Relaxed structures: ZnS0.6875Te0.3125/ZnS0.3125Se0.6875 on ZnS0.5625Se0.4375(001)

Each layer is strained to the substrate's lattice, and an alloy is one quasirandom cell.

Bulk ZnS0.6875Te0.3125, strained in its (001) plane (11 S, 5 Te and 16 Zn atoms), relaxed in r2SCAN+rVV10:
32
Lattice="7.7669 0 0 0 7.7669 0 0 0 11.4114" pbc="T T T"
Zn 0.167 0.155 0.728
Zn 7.766 3.754 0.862
Zn 3.673 7.762 0.895
Zn 3.9 3.876 1.012
Te 5.844 0.007 2.247
S 1.878 0.022 2.299
S 1.916 3.862 2.27
S 5.86 3.851 2.296
Zn 1.939 1.938 3.617
Zn 1.92 5.828 3.584
Zn 5.838 5.686 3.747
Zn 5.824 2.054 3.784
S 0.051 1.935 4.994
S 3.828 1.932 4.992
S 0.051 5.829 4.993
S 3.831 5.828 4.989
Zn 0.148 3.883 6.247
Zn 0.016 0 6.336
Zn 3.727 3.868 6.271
Zn 3.873 0.014 6.363
S 1.924 0.027 7.707
S 5.85 0.056 7.682
S 1.92 3.846 7.71
Te 5.837 3.859 7.737
Zn 1.936 5.807 8.947
Zn 1.829 1.951 9.102
Zn 5.824 6.02 9.11
Zn 5.993 1.784 9.279
S 0.073 1.964 10.694
Te 3.854 1.951 10.7
Te 0.046 5.817 10.694
Te 3.833 5.805 10.695

A superlattice of the two layers (27 S, 15 Se, 6 Te and 48 Zn atoms), relaxed in r2SCAN:
96
Lattice="7.7669 0 0 0 7.7669 0 0 0 34.0408" pbc="T T T"
Zn 3.736 7.704 0.719
Zn 0.125 7.759 0.669
Zn 0.015 3.886 0.818
Zn 3.877 3.944 0.872
S 1.935 3.901 2.198
S 5.837 3.898 2.2
Te 5.827 7.748 2.192
S 1.923 7.75 2.157
Zn 1.943 1.922 3.491
Zn 1.945 5.845 3.538
Zn 5.825 2.075 3.67
Zn 5.825 5.685 3.716
S 0.057 1.936 4.9
S 3.828 1.937 4.907
S 0.058 5.833 4.939
S 3.831 5.831 4.972
Zn 0.151 3.876 6.191
Zn 3.725 3.851 6.234
Zn 0.017 0.01 6.287
Zn 3.877 0.038 6.325
S 1.924 0.035 7.677
S 5.855 0.062 7.658
S 1.916 3.843 7.68
Te 5.843 3.857 7.706
Zn 1.94 5.809 8.933
Zn 1.828 1.955 9.094
Zn 5.825 6.02 9.097
Zn 5.992 1.79 9.273
Te 3.85 1.948 10.706
S 0.074 1.963 10.699
Te 0.05 5.828 10.694
Te 3.833 5.809 10.7
Zn 0.178 0.161 12.167
Zn 7.763 3.762 12.281
Zn 3.659 7.763 12.335
Zn 3.899 3.875 12.441
Te 5.844 0.023 13.678
S 1.91 3.857 13.706
S 5.861 3.854 13.734
S 1.877 0.029 13.774
Zn 1.937 1.966 15.108
Zn 1.901 5.804 15.052
Zn 5.825 2.053 15.237
Zn 5.838 5.706 15.179
S 3.837 5.808 16.432
S 0.034 1.953 16.5
S 3.844 1.953 16.489
S 0.027 5.805 16.468
Zn 0.026 3.891 17.801
Zn 3.844 3.893 17.794
Zn 0.054 7.749 17.807
Zn 3.824 7.752 17.804
Se 5.822 3.9 19.226
S 1.934 7.743 19.218
Se 5.826 7.746 19.225
Se 1.933 3.896 19.278
Zn 1.884 1.862 20.609
Zn 5.883 1.945 20.666
Zn 5.825 5.818 20.732
Zn 1.94 5.892 20.676
S 0.019 1.94 22.028
Se 3.865 1.941 22.031
S 0.017 5.823 22.035
S 3.864 5.821 22.036
Zn 0.002 7.765 23.348
Zn 0.063 3.882 23.388
Zn 3.819 3.939 23.444
Zn 3.882 7.706 23.405
S 1.928 3.89 24.828
Se 5.837 3.888 24.829
Se 1.928 7.76 24.837
Se 5.839 7.758 24.831
Zn 1.942 2.004 26.23
Zn 1.936 5.763 26.239
Zn 5.825 1.934 26.295
Zn 5.831 5.829 26.304
Se 0.019 1.929 27.739
Se 3.864 1.929 27.739
Se 0.02 5.835 27.738
Se 3.865 5.834 27.739
Zn 3.897 3.881 29.185
Zn 7.753 3.887 29.172
Zn 0.069 7.759 29.242
Zn 3.813 7.765 29.252
Se 1.934 3.89 30.607
Se 5.834 3.896 30.658
S 1.933 7.75 30.666
Se 5.833 7.752 30.654
Zn 1.885 1.911 32.005
Zn 5.889 1.939 32.102
Zn 1.94 5.839 32.062
Zn 5.827 5.826 32.163
Se 3.851 1.973 33.445
S 0.036 5.791 33.44
S 3.847 5.792 33.437
S 0.039 1.966 33.453
